Relaxed point defects in Y2ZnO4 (C2/m)

Each is one defect in a periodic cell, named by the atoms that it adds and removes. Nearby atoms may have rearranged, and its site needn't be the most stable one. Unless it was free, the lattice is the bulk crystal's, which may come from another functional.

O in place of one Y atom (O41Y19Zn10, charge -3), loosely relaxed in r2SCAN:
70
Lattice="-5.0206 0 8.3277 -6.6782 8.8533 -0.0006 -6.6782 -8.8533 -0.0006" pbc="T T T"
O -4.437 0.031 0.475
O -4.345 -3.54 0.595
O -10.851 -1.778 0.56
O -10.999 1.737 0.593
O -4.338 3.586 0.605
Y -9.604 0.002 1.548
O -7.339 6.425 1.549
Y -9.659 -3.548 1.591
Y -3.054 -1.729 1.589
Y -3.003 1.793 1.566
Y -9.742 3.562 1.609
Zn -12.474 1.374 1.716
Zn -12.24 -1.705 1.837
Zn -5.731 3.595 1.829
Zn -5.686 -3.576 1.882
Zn -5.547 0.075 1.971
O -7.502 -6.919 2.07
O -7.476 -3.591 2.412
O -7.393 0.016 2.418
O -7.511 3.593 2.394
O -7.731 7.456 2.622
O -3.28 0.064 2.816
O -9.523 -5.319 2.923
O -9.432 -1.777 2.891
O -11.642 -0.072 2.894
O -9.477 1.783 2.884
O -9.534 5.346 2.918
O -11.791 -3.463 3.108
O -5.171 -1.882 3.148
O -5.211 1.948 3.122
O -11.769 3.608 3.186
Y -7.427 -5.478 3.738
Y -7.452 5.48 3.748
Y -7.411 -1.786 3.809
Y -7.436 1.826 3.791
Y -10.936 -5.295 4.61
Y -10.939 -1.751 4.57
Y -10.955 1.814 4.561
Y -10.944 5.331 4.641
Y -4.209 0.01 4.721
O -6.562 0.037 5.326
O -6.569 3.563 5.33
O -6.572 -3.502 5.396
O -13.176 -1.91 5.438
O -13.179 1.946 5.384
O -8.857 -5.314 5.47
O -8.895 -1.762 5.457
O -8.904 1.827 5.453
O -8.864 5.339 5.474
O -15.591 0.02 5.563
O -10.951 0.032 5.892
O -10.846 -3.544 6.033
O -10.911 -7.022 6.079
O -10.868 3.57 6.075
O -10.911 7.071 6.121
Zn -12.882 0.036 6.157
Zn -12.642 -3.548 6.574
Zn -6.025 1.811 6.578
Zn -12.674 3.558 6.595
Zn -6.013 -1.779 6.66
Y -8.663 -3.529 6.793
Y -15.257 -1.734 6.774
Y -8.743 0.028 6.761
Y -15.314 1.767 6.801
Y -8.671 3.577 6.808
O -7.451 1.771 7.746
O -14.002 -3.627 7.832
O -7.488 -1.686 7.761
O -13.956 0.047 7.753
O -14.063 3.589 7.84

O in place of one Y atom (O41Y19Zn10, charge -5), loosely relaxed in r2SCAN:
70
Lattice="-5.0206 0 8.3277 -6.6782 8.8533 -0.0006 -6.6782 -8.8533 -0.0006" pbc="T T T"
O -4.93 5.898 0.431
O -11.288 2.529 0.522
O -4.262 -3.398 0.587
O -4.25 -0.012 0.592
O -4.21 3.314 0.587
Zn -12.64 -1.496 1.129
Zn -5.694 4.247 1.378
Zn -12.205 1.189 1.519
Y -9.664 -3.582 1.626
Y -2.991 -1.774 1.6
Y -2.961 1.753 1.618
Y -9.66 3.573 1.568
Zn -5.598 -3.672 1.848
Zn -5.589 0.091 1.849
O -7.291 3.662 2.218
O -7.342 -7.143 2.339
O -7.399 -3.589 2.336
O -7.396 7.105 2.312
O -7.285 0.049 2.51
O -9.471 -1.86 2.829
O -9.401 -5.348 2.919
O -2.75 -0.033 2.921
O -9.4 5.345 2.93
O -9.405 2.005 2.958
O -5.041 -1.805 3.122
O -11.701 -3.634 3.222
O -4.982 1.67 3.215
O -11.823 0.101 3.268
O -11.749 3.721 3.262
Y -7.453 -1.76 3.681
Y -7.374 1.87 3.708
Y -7.348 -5.379 3.783
Y -14.048 -0.003 3.842
Y -7.338 5.353 3.8
Y -10.901 -1.738 4.434
Y -10.87 1.788 4.516
Y -10.924 -5.329 4.575
Y -4.213 -0.021 4.604
Y -10.856 5.32 4.623
O -13.136 -1.789 5.199
O -6.574 -3.556 5.334
O -13.172 1.82 5.275
O -6.582 3.618 5.258
O -8.842 -1.763 5.442
O -6.533 -0.039 5.404
O -8.851 -5.387 5.51
O -15.559 -0.034 5.501
O -8.796 1.764 5.496
O -8.814 5.412 5.546
O -10.894 -7.082 6.004
O -10.864 -3.523 6.044
O -10.929 7.055 5.997
O -10.87 0.008 6.062
O -10.823 3.542 6.074
Zn -12.667 -3.383 6.542
Zn -6.025 -1.785 6.526
Zn -12.647 3.481 6.519
Zn -12.632 -0.001 6.656
Zn -5.876 1.536 6.718
Y -8.66 -3.582 6.774
Y -8.645 -0.003 6.778
Y -8.591 3.577 6.8
Y -15.473 1.689 7.018
Y -15.575 -1.672 7.078
O -14.096 -0.032 7.737
O -14.002 -3.454 7.834
O -7.352 -1.781 7.809
O -7.307 1.725 7.823
O -13.989 3.541 7.785
O -17.014 -0.131 8.311

O in place of one Y atom (O41Y19Zn10, charge -2, atomic moments summing to 0.9 μB), loosely relaxed in r2SCAN:
70
Lattice="-5.0206 0 8.3277 -6.6782 8.8533 -0.0006 -6.6782 -8.8533 -0.0006" pbc="T T T"
O -4.323 -3.578 0.576
O -10.961 -1.768 0.598
O -4.235 -0.005 0.643
O -10.923 1.751 0.574
O -4.332 3.54 0.566
Y -2.982 -1.832 1.538
Y -9.611 -0.008 1.527
Y -3.004 1.837 1.499
Y -9.702 -3.534 1.585
Y -9.681 3.511 1.579
Zn -5.734 -3.816 1.735
Zn -12.415 1.474 1.719
O -7.45 -6.723 1.775
Zn -12.441 -1.489 1.753
Zn -5.697 3.687 1.803
Zn -5.621 -0.008 1.885
O -7.497 6.846 2.012
O -7.446 -3.589 2.385
O -7.423 -0.017 2.37
O -7.448 3.555 2.389
O -9.522 -5.313 2.89
O -9.442 -1.785 2.881
O -11.655 0.015 2.898
O -2.697 0.047 2.909
O -9.437 1.763 2.876
O -9.514 5.298 2.897
O -11.767 -3.593 3.123
O -11.779 3.551 3.109
O -5.02 -1.658 3.166
O -5.078 1.709 3.151
O -8.306 -8.14 3.557
Y -7.442 -5.535 3.702
Y -7.419 5.448 3.725
Y -7.398 -1.816 3.779
Y -7.406 1.779 3.787
Y -10.93 1.765 4.536
Y -10.924 -5.345 4.605
Y -10.927 -1.8 4.557
Y -10.933 5.318 4.592
Y -4.267 -0.004 4.71
O -6.554 -3.519 5.313
O -6.571 -0.018 5.327
O -6.558 3.502 5.331
O -8.849 -5.349 5.443
O -13.167 -1.938 5.365
O -8.876 -1.794 5.439
O -8.888 1.755 5.437
O -13.17 1.896 5.365
O -8.858 5.322 5.444
O -15.656 -0.05 5.613
O -10.934 -0.016 5.913
O -10.85 -3.579 6.029
O -10.852 3.549 6.006
O -10.906 -7.057 6.107
Zn -12.889 -0.02 6.137
O -10.912 7.033 6.096
Zn -12.658 3.512 6.538
Zn -12.66 -3.549 6.561
Zn -6.021 -1.835 6.59
Zn -6.003 1.82 6.626
Y -8.67 3.547 6.749
Y -8.657 -3.576 6.759
Y -15.31 -1.795 6.811
Y -8.722 -0.02 6.765
Y -15.298 1.741 6.788
O -7.463 -1.784 7.743
O -13.976 -0.027 7.731
O -7.486 1.744 7.71
O -14.039 -3.611 7.817
O -14.023 3.586 7.806

O in place of one Y atom (O41Y19Zn10, charge -4, atomic moments summing to 0.9 μB), loosely relaxed in r2SCAN:
70
Lattice="-5.0206 0 8.3277 -6.6782 8.8533 -0.0006 -6.6782 -8.8533 -0.0006" pbc="T T T"
O -11.954 -0.087 0.116
O -4.903 5.982 0.424
O -11.307 2.396 0.484
O -4.265 -3.463 0.583
O -4.249 -0.007 0.58
O -4.216 3.368 0.58
Zn -12.539 -1.495 1.284
Zn -5.685 4.242 1.423
Y -9.639 -3.574 1.613
Y -3 -1.777 1.594
Zn -12.249 1.233 1.615
Y -2.976 1.761 1.615
Y -9.662 3.565 1.576
Zn -5.593 0.101 1.826
Zn -5.597 -3.648 1.869
O -7.32 3.662 2.213
O -7.405 -3.578 2.342
O -7.399 7.117 2.325
O -7.358 -7.135 2.354
O -7.279 0.053 2.499
O -9.486 -1.874 2.847
O -9.405 -5.339 2.909
O -2.757 -0.03 2.911
O -9.407 5.336 2.927
O -9.433 1.995 2.957
O -5.039 -1.817 3.121
O -11.72 -3.628 3.201
O -4.99 1.683 3.203
O -11.752 3.707 3.247
O -11.849 0.089 3.258
Y -7.459 -1.742 3.677
Y -7.382 1.86 3.7
Y -7.354 -5.371 3.781
Y -7.352 5.354 3.802
Y -14.073 -0.002 3.853
Y -10.901 -1.742 4.453
Y -10.875 1.789 4.538
Y -10.926 -5.337 4.563
Y -4.233 -0.019 4.588
Y -10.868 5.324 4.63
O -13.155 -1.796 5.213
O -6.581 3.624 5.249
O -6.564 -3.559 5.34
O -13.202 1.82 5.296
O -8.841 -1.768 5.438
O -6.536 -0.037 5.398
O -8.849 -5.371 5.486
O -15.569 -0.038 5.486
O -8.801 1.772 5.483
O -8.821 5.398 5.531
O -10.884 -7.089 6.002
O -10.852 -3.53 6.022
O -10.854 0.008 6.044
O -10.916 7.075 6.023
O -10.825 3.541 6.073
Zn -12.645 -3.41 6.54
Zn -6.03 -1.793 6.519
Zn -12.642 3.493 6.546
Zn -12.604 -0.024 6.654
Zn -5.889 1.561 6.688
Y -8.659 -3.578 6.768
Y -8.637 -0.005 6.766
Y -8.583 3.575 6.792
Y -15.394 1.695 6.927
Y -15.502 -1.706 7.021
O -14.087 -0.042 7.696
O -13.994 -3.461 7.817
O -7.368 -1.79 7.805
O -7.317 1.741 7.813
O -14.016 3.52 7.785

O in place of one Zn atom (O41Y20Zn9, charge +2), loosely relaxed in r2SCAN:
70
Lattice="-5.0206 0 8.3277 -6.6782 8.8533 -0.0006 -6.6782 -8.8533 -0.0006" pbc="T T T"
O -4.337 -3.506 0.545
O -10.903 -1.656 0.514
O -10.917 1.665 0.524
O -4.333 3.496 0.542
O -4.275 -0.009 0.612
Y -9.732 -3.566 1.533
Y -9.727 3.555 1.532
Zn -12.39 -1.863 1.624
Y -3.003 -1.75 1.565
Y -3.002 1.736 1.571
Zn -12.402 1.858 1.631
Zn -5.763 -3.407 1.69
Zn -5.78 3.377 1.65
Y -9.804 -0.002 1.764
Zn -5.74 0.004 1.78
O -7.437 -7.119 2.296
O -7.506 -3.492 2.293
O -7.506 3.471 2.283
O -7.431 7.107 2.282
O -7.548 -0.015 2.366
O -9.496 -5.335 2.829
O -9.499 5.324 2.83
O -9.544 -1.833 2.927
O -9.541 1.824 2.928
O -11.809 -3.545 2.988
O -2.768 -0.008 2.983
O -5.159 1.729 3.043
O -11.809 3.535 2.998
O -5.157 -1.752 3.054
O -11.724 -0.002 3.241
Y -7.449 -5.288 3.689
Y -7.442 5.274 3.678
Y -7.489 -1.769 3.809
Y -14.052 -0.012 3.838
Y -7.482 1.755 3.805
Y -10.973 -5.309 4.483
Y -11.06 -1.842 4.547
Y -11.048 1.832 4.541
Y -10.977 5.29 4.491
Y -4.252 -0.009 4.599
O -6.619 -3.482 5.246
O -13.338 -1.977 5.163
O -13.34 1.944 5.175
O -6.612 3.462 5.248
O -6.565 -0.011 5.291
O -8.922 -5.224 5.382
O -8.922 5.194 5.376
O -9.043 -1.64 5.509
O -9.029 1.631 5.499
O -15.437 -0.011 5.63
O -10.874 -7.055 5.955
O -10.957 -3.586 5.979
O -10.961 3.562 5.99
O -10.872 7.036 5.957
O -11.205 -0.001 6.328
Zn -12.737 -3.603 6.505
Zn -12.727 3.578 6.541
Zn -5.95 -1.84 6.564
Zn -5.948 1.835 6.566
Y -15.376 -1.927 6.656
Y -15.382 1.902 6.667
Y -8.737 -3.487 6.756
O -12.503 0.076 6.807
Y -8.731 3.469 6.755
Y -8.503 -0.006 6.871
O -14.125 -3.583 7.725
O -14.136 3.584 7.725
O -7.345 -1.803 7.767
O -7.34 1.786 7.772
O -12.607 0.506 8.03

O in place of one Zn atom (O41Y20Zn9, charge -2), loosely relaxed in r2SCAN:
70
Lattice="-5.0206 0 8.3277 -6.6782 8.8533 -0.0006 -6.6782 -8.8533 -0.0006" pbc="T T T"
O -11.006 -1.756 0.545
O -4.44 0 0.517
O -11 1.753 0.539
O -4.311 3.544 0.549
O -4.311 -3.537 0.551
Zn -6.319 -0.041 0.693
Y -9.715 -3.534 1.562
Y -3.115 -1.758 1.588
Y -3.118 1.763 1.586
Y -9.712 3.532 1.56
Y -9.796 0.001 1.671
Zn -5.67 -3.547 1.819
Zn -12.411 -1.813 1.751
Zn -12.402 1.801 1.753
Zn -5.669 3.548 1.818
O -7.495 -7.098 2.313
O -7.483 -3.511 2.289
O -7.47 0.006 2.256
O -7.483 3.513 2.285
O -7.501 7.099 2.307
O -9.492 -5.295 2.872
O -9.512 -1.779 2.906
O -2.822 0.004 2.889
O -9.515 1.783 2.908
O -9.491 5.295 2.871
O -11.815 -3.571 2.992
O -11.816 3.572 2.994
O -11.813 0.003 3.06
O -5.081 -1.915 3.157
O -5.079 1.921 3.16
Y -7.443 -5.307 3.741
Y -7.382 -1.746 3.71
Y -7.383 1.753 3.71
Y -7.44 5.309 3.745
Y -14.058 -0.003 3.818
Y -4.287 0.006 4.53
Y -10.937 -5.289 4.592
Y -10.944 -1.717 4.648
Y -10.928 5.305 4.589
Y -10.944 1.732 4.652
O -13.289 -1.924 5.128
O -6.552 0.003 5.213
O -13.289 1.931 5.153
O -6.533 -3.57 5.299
O -6.539 3.573 5.293
O -8.777 -1.832 5.427
O -8.779 1.842 5.429
O -8.885 -5.301 5.456
O -15.535 0.005 5.465
O -8.883 5.316 5.459
O -10.663 0.006 5.855
O -10.884 -7.09 6.021
O -10.874 -3.505 6.045
O -10.87 3.523 6.043
O -10.885 7.102 6.023
Zn -12.67 -3.397 6.542
Zn -12.679 3.48 6.511
Zn -5.983 -1.796 6.577
Zn -5.983 1.82 6.573
Y -15.274 -1.76 6.747
Y -8.629 0.005 6.693
Y -15.267 1.778 6.739
Y -8.634 -3.544 6.768
Y -8.627 3.556 6.767
O -12.618 -0.209 7.561
O -14.051 -3.515 7.775
O -7.373 -1.755 7.798
O -7.371 1.757 7.799
O -14.046 3.527 7.774
O -14.055 0.018 7.902

O in place of one Zn atom (O41Y20Zn9, charge +1, atomic moments summing to 0.9 μB), loosely relaxed in r2SCAN:
70
Lattice="-5.0206 0 8.3277 -6.6782 8.8533 -0.0006 -6.6782 -8.8533 -0.0006" pbc="T T T"
O -4.341 -3.504 0.543
O -10.89 -1.646 0.51
O -10.902 1.656 0.516
O -4.333 3.5 0.54
O -4.288 -0.004 0.618
Y -9.731 -3.56 1.536
Y -9.732 3.552 1.533
Zn -12.368 -1.823 1.64
Y -3.006 -1.744 1.566
Y -3 1.737 1.569
Zn -12.376 1.82 1.646
Zn -5.768 -3.405 1.682
Zn -5.774 3.393 1.658
Y -9.768 0.005 1.761
Zn -5.761 0.025 1.767
O -7.431 -7.121 2.268
O -7.509 -3.488 2.282
O -7.508 3.475 2.275
O -7.428 7.114 2.255
O -7.542 -0.006 2.403
O -9.499 -5.338 2.827
O -9.499 5.331 2.824
O -9.551 -1.825 2.926
O -9.551 1.825 2.933
O -11.802 -3.545 2.995
O -2.769 -0.004 2.987
O -5.156 1.734 3.049
O -11.806 3.537 3.008
O -5.152 -1.746 3.056
O -11.731 -0.001 3.19
Y -7.444 -5.3 3.69
Y -7.441 5.291 3.677
Y -7.488 -1.77 3.806
Y -14.049 -0.008 3.844
Y -7.491 1.762 3.809
Y -10.977 -5.302 4.49
Y -10.978 5.29 4.491
Y -11.062 -1.824 4.565
Y -4.257 -0.007 4.601
Y -11.068 1.821 4.571
O -13.352 -1.97 5.125
O -13.353 1.945 5.148
O -6.62 -3.477 5.24
O -6.614 3.469 5.244
O -6.568 -0.004 5.315
O -8.932 -5.215 5.378
O -8.928 5.196 5.371
O -9.021 -1.653 5.498
O -9.021 1.645 5.5
O -15.447 -0.009 5.63
O -10.874 -7.054 5.964
O -10.954 -3.57 5.986
O -10.957 3.564 5.993
O -10.878 7.039 5.966
O -11.193 0.015 6.291
Zn -12.739 -3.597 6.499
Zn -12.738 3.577 6.513
Y -15.37 -1.93 6.645
Zn -5.968 -1.828 6.555
Zn -5.959 1.81 6.559
Y -15.359 1.913 6.656
Y -8.734 -3.488 6.755
Y -8.731 3.48 6.754
O -12.492 -0.113 6.895
Y -8.556 -0.004 6.864
O -14.121 -3.578 7.727
O -14.13 3.587 7.725
O -7.36 -1.79 7.767
O -7.354 1.778 7.767
O -12.557 0.44 8.096

O in place of one Zn atom (O41Y20Zn9, charge -1, atomic moments summing to 0.9 μB), loosely relaxed in r2SCAN:
70
Lattice="-5.0206 0 8.3277 -6.6782 8.8533 -0.0006 -6.6782 -8.8533 -0.0006" pbc="T T T"
O -4.313 -3.52 0.545
O -10.968 -1.696 0.528
O -10.937 1.693 0.511
O -4.312 3.538 0.546
O -4.37 0.008 0.553
Zn -6.118 -0.072 1.081
Y -9.72 -3.525 1.553
Y -3.062 -1.746 1.574
Y -3.068 1.768 1.574
Y -9.712 3.544 1.554
Zn -12.391 -1.801 1.721
Y -9.785 0.005 1.682
Zn -12.366 1.795 1.721
Zn -5.69 -3.509 1.783
Zn -5.685 3.526 1.787
O -7.463 -7.094 2.285
O -7.494 -3.488 2.273
O -7.504 0.021 2.3
O -7.491 3.514 2.27
O -7.478 7.116 2.29
O -9.485 -5.294 2.853
O -9.529 -1.767 2.92
O -2.802 0.012 2.917
O -9.527 1.789 2.912
O -9.488 5.315 2.853
O -11.816 -3.554 2.969
O -11.815 3.573 2.965
O -5.105 -1.866 3.107
O -11.793 0.02 3.073
O -5.092 1.899 3.13
Y -7.433 -5.294 3.706
Y -7.409 -1.763 3.745
Y -7.402 1.791 3.743
Y -7.434 5.313 3.719
Y -14.057 0.01 3.818
Y -4.29 0.023 4.531
Y -10.948 5.307 4.549
Y -10.958 -5.268 4.553
Y -10.986 -1.696 4.666
Y -10.981 1.746 4.658
O -13.322 -1.913 5.133
O -6.567 0.011 5.222
O -13.322 1.944 5.163
O -6.565 -3.541 5.266
O -6.567 3.557 5.263
O -8.902 -5.255 5.422
O -8.837 -1.778 5.441
O -8.835 1.813 5.435
O -8.902 5.293 5.423
O -15.513 0.019 5.517
O -10.887 -7.06 5.998
O -10.905 -3.504 6.028
O -10.805 0.032 5.959
O -10.898 3.548 6.023
O -10.895 7.097 5.988
Zn -12.696 -3.426 6.536
Zn -12.7 3.539 6.502
Zn -5.985 -1.767 6.566
Zn -5.981 1.831 6.567
Y -15.323 -1.811 6.703
Y -8.67 0.021 6.728
Y -15.314 1.854 6.681
Y -8.663 -3.51 6.768
Y -8.654 3.546 6.764
O -14.087 -3.535 7.752
O -7.376 -1.748 7.778
O -12.456 -0.655 7.798
O -7.375 1.766 7.778
O -14.072 3.541 7.753
O -13.749 -0.209 7.861

Y in place of one O atom (O39Y21Zn10, charge +1), loosely relaxed in r2SCAN:
70
Lattice="-5.0206 0 8.3277 -6.6782 8.8533 -0.0006 -6.6782 -8.8533 -0.0006" pbc="T T T"
O -4.8 -3.35 0.444
O -4.683 -0.35 0.448
Y -6.557 -1.923 0.528
O -10.938 -1.692 0.496
O -10.854 1.634 0.532
O -4.278 3.654 0.513
Zn -6.199 -4.756 0.846
Y -9.709 -3.452 1.549
Y -3.155 -1.765 1.597
Zn -12.428 -1.691 1.64
Y -9.667 -0.034 1.59
Y -2.961 1.861 1.578
Y -9.672 3.456 1.604
Zn -12.351 1.646 1.717
Zn -5.736 3.716 1.678
O -7.391 -0.363 1.969
O -7.331 -3.465 2.066
Zn -5.54 0.235 2.056
O -7.529 7.131 2.208
O -7.492 -7.081 2.284
O -7.467 3.516 2.323
O -9.466 -5.229 2.84
O -9.551 5.29 2.825
O -9.519 -1.777 2.922
O -2.918 0.067 2.868
O -9.383 1.677 2.908
O -11.796 3.369 2.896
O -11.838 -3.53 2.976
O -11.819 0.031 2.996
O -5.139 1.823 3.092
O -5.087 -1.61 3.174
Y -7.405 -5.268 3.703
Y -7.456 5.376 3.735
Y -7.416 -1.798 3.823
Y -14.168 0.011 3.753
Y -7.393 1.829 3.939
Y -10.974 -5.264 4.531
Y -11.014 1.745 4.543
Y -11.009 5.366 4.494
Y -11.084 -1.735 4.589
Y -4.347 0.033 4.722
O -13.425 -1.73 5.005
O -6.703 -0.059 5.083
O -6.598 -3.56 5.154
O -13.332 1.909 5.2
O -6.68 3.653 5.261
O -8.935 -5.236 5.388
O -8.964 -1.755 5.462
O -15.587 0.065 5.52
O -8.972 1.758 5.469
O -8.918 5.313 5.49
O -10.976 3.559 5.94
O -10.995 -3.489 5.972
O -11.034 0.015 6.004
O -10.935 7.067 6.048
O -10.998 -6.991 6.076
Zn -12.754 3.573 6.534
Y -15.206 -1.758 6.662
Zn -5.966 -1.808 6.712
Y -15.412 1.896 6.701
Y -8.8 3.472 6.692
Zn -12.611 -4.087 6.795
Y -8.769 -3.493 6.752
Y -8.666 -0.016 6.752
Zn -12.753 0.291 6.886
Zn -12.253 -6.486 7.507
O -7.446 -1.803 7.78
O -7.409 1.718 7.781
O -14.161 3.671 7.769
O -13.577 -2.884 7.936

Y in place of one O atom (O39Y21Zn10, charge +3), loosely relaxed in r2SCAN:
70
Lattice="-5.0206 0 8.3277 -6.6782 8.8533 -0.0006 -6.6782 -8.8533 -0.0006" pbc="T T T"
Y -6.871 -2.103 0.336
O -4.843 -3.013 0.413
O -10.969 -1.706 0.514
O -10.918 1.671 0.546
O -4.277 3.6 0.536
O -4.333 0.059 0.554
Y -2.961 1.796 1.546
Y -9.794 -3.521 1.578
Zn -12.448 -1.719 1.643
Y -3.11 -1.69 1.569
Y -9.735 -0.068 1.609
Y -9.604 3.368 1.586
Zn -12.383 1.666 1.702
Zn -5.723 3.598 1.694
Zn -5.697 0.371 1.779
O -7.39 -0.445 1.874
Zn -5.396 -3.717 2.1
O -7.363 -3.419 2.124
O -7.53 7.123 2.229
O -7.456 -7.082 2.306
O -7.482 3.477 2.284
O -9.614 5.252 2.757
O -9.479 -5.276 2.855
O -9.509 -1.801 2.911
O -2.846 0.044 2.926
O -9.405 1.629 2.915
O -11.845 -3.564 2.968
O -11.809 0.003 3.044
O -5.186 1.796 3.035
O -11.756 3.469 3.042
O -5.069 -1.844 3.199
Y -7.505 5.346 3.6
Y -7.449 -5.302 3.737
Y -7.409 -1.787 3.823
Y -14.127 -0.008 3.787
Y -7.42 1.81 3.883
Y -10.961 -5.255 4.528
Y -11.021 -1.73 4.581
Y -4.294 -0.032 4.6
Y -11.006 1.724 4.604
Y -10.931 5.312 4.663
O -13.374 -1.898 5.068
O -6.625 0.021 5.129
O -6.585 -3.557 5.219
O -6.646 3.546 5.234
O -13.326 1.872 5.254
O -8.936 -5.228 5.408
O -8.937 -1.748 5.45
O -15.552 0.025 5.534
O -8.957 1.756 5.468
O -8.856 5.268 5.468
O -10.928 -7.037 5.962
O -11.011 -3.489 6.028
O -10.964 3.519 6.045
O -11.035 -0.019 6.073
O -10.91 7.07 6.079
Zn -12.912 -3.606 6.216
Zn -12.769 3.587 6.565
Zn -5.961 -1.856 6.707
Y -15.33 -1.78 6.701
Zn -5.926 1.809 6.679
Y -15.415 1.889 6.702
Y -8.778 3.463 6.748
Y -8.784 -3.475 6.771
Y -8.695 -0.01 6.762
Zn -12.788 0.284 6.898
O -7.393 1.794 7.737
O -7.44 -1.78 7.767
O -14.199 3.666 7.778
O -13.72 -3.127 7.897

Y in place of one O atom (O39Y21Zn10, charge +5), loosely relaxed in r2SCAN:
70
Lattice="-5.0206 0 8.3277 -6.6782 8.8533 -0.0006 -6.6782 -8.8533 -0.0006" pbc="T T T"
Y -13.427 0.042 0.412
O -11.392 -1.39 0.466
O -4.332 0.017 0.539
O -11.413 1.378 0.48
O -4.249 -3.538 0.634
O -4.226 3.508 0.622
Y -9.663 0 1.451
Y -3.066 -1.723 1.564
Y -3.041 1.717 1.569
Y -9.566 -3.669 1.668
Zn -5.778 0.005 1.663
Y -9.551 3.676 1.669
Zn -5.703 -3.372 1.779
Zn -12.263 -2.383 1.769
Zn -12.226 2.393 1.804
Zn -5.682 3.364 1.785
O -7.218 7.397 2.105
O -7.199 -7.348 2.163
O -7.522 0.001 2.28
O -7.457 -3.555 2.399
O -7.443 3.554 2.401
O -9.361 -5.443 2.935
O -9.667 -1.727 2.857
O -2.811 0.002 2.899
O -9.666 1.731 2.871
O -9.345 5.45 2.93
O -11.74 -3.659 3.087
O -5.149 -1.782 3.064
O -5.151 1.784 3.075
O -11.726 3.67 3.114
Y -7.475 -1.729 3.742
Y -7.478 1.726 3.741
Y -7.373 -5.323 3.901
Y -14.19 0.005 3.859
Y -7.364 5.322 3.9
Y -10.896 -5.394 4.601
Y -4.329 0.008 4.557
Y -10.901 5.402 4.582
Y -10.876 -1.906 4.736
Y -10.865 1.912 4.756
O -13.184 -1.69 5.098
O -13.173 1.701 5.126
O -6.656 0.008 5.164
O -6.563 -3.591 5.358
O -6.575 3.583 5.384
O -8.863 -5.346 5.514
O -8.814 -1.854 5.529
O -15.616 0.01 5.477
O -8.867 5.367 5.498
O -8.792 1.851 5.576
O -10.86 -0.001 5.881
O -10.939 -7.128 6.038
O -10.935 7.138 6.028
O -10.894 -3.626 6.111
O -10.89 3.644 6.111
Zn -6.07 -1.949 6.427
Zn -6.109 1.917 6.406
Zn -12.628 0.011 6.518
Zn -12.6 -3.641 6.797
Y -8.671 -3.623 6.838
Y -15.399 -1.715 6.81
Y -8.566 -0.026 6.784
Y -15.404 1.733 6.814
Zn -12.607 3.639 6.782
Y -8.702 3.667 6.816
O -14.034 0.001 7.716
O -14.088 -3.453 7.851
O -7.108 -1.571 7.913
O -14.081 3.448 7.857
O -6.933 1.329 7.984

Y in place of one O atom (O39Y21Zn10, charge +2, atomic moments summing to 0.5 μB), loosely relaxed in r2SCAN:
70
Lattice="-5.0206 0 8.3277 -6.6782 8.8533 -0.0006 -6.6782 -8.8533 -0.0006" pbc="T T T"
O -4.677 -0.371 0.442
O -4.762 -3.403 0.464
Y -6.506 -1.946 0.522
O -10.958 -1.699 0.522
O -10.846 1.618 0.538
O -4.279 3.691 0.523
Zn -6.212 -4.774 0.815
Y -9.673 -3.444 1.536
Y -3.162 -1.762 1.607
Y -9.706 -0.041 1.642
Y -2.976 1.881 1.577
Y -9.678 3.473 1.609
Zn -12.424 -1.712 1.697
Zn -12.342 1.659 1.733
Zn -5.739 3.746 1.69
O -7.408 -0.37 1.858
Zn -5.573 0.275 2.009
O -7.31 -3.491 2.062
O -7.489 -7.066 2.295
O -7.47 3.571 2.349
O -7.531 7.137 2.265
O -9.462 -5.212 2.841
O -9.549 5.299 2.845
O -9.491 -1.79 2.93
O -2.937 0.084 2.866
O -9.365 1.69 2.914
O -11.847 -3.493 3.018
O -11.791 0.025 2.999
O -11.781 3.35 2.958
O -5.104 -1.608 3.147
O -5.148 1.847 3.058
Y -7.399 -5.256 3.702
Y -14.214 0.031 3.713
Y -7.391 -1.791 3.807
Y -7.463 5.395 3.761
Y -7.386 1.868 3.95
Y -10.971 -5.247 4.533
Y -10.983 1.742 4.546
Y -11.024 5.342 4.485
Y -11.015 -1.759 4.591
Y -4.376 0.039 4.703
O -6.706 -0.03 5.032
O -13.386 -1.587 5.132
O -6.598 -3.569 5.161
O -13.332 1.794 5.27
O -6.68 3.684 5.282
O -8.923 -5.244 5.382
O -8.922 -1.769 5.463
O -15.607 0.061 5.545
O -8.962 1.76 5.477
O -8.919 5.315 5.498
O -10.98 3.547 5.947
O -10.978 -3.487 5.998
O -10.977 -0.017 6.015
O -10.951 7.061 6.035
O -11.019 -6.977 6.057
Zn -12.847 0.074 6.419
Zn -12.733 3.541 6.575
Zn -5.957 -1.868 6.736
Y -15.33 -1.776 6.696
Y -15.477 1.909 6.703
Y -8.81 3.466 6.707
Zn -12.633 -4.031 6.787
Y -8.74 -3.506 6.757
Y -8.639 -0.02 6.753
Zn -12.27 -6.472 7.492
O -7.432 -1.817 7.796
O -7.418 1.735 7.784
O -14.155 3.622 7.771
O -13.556 -2.796 7.937
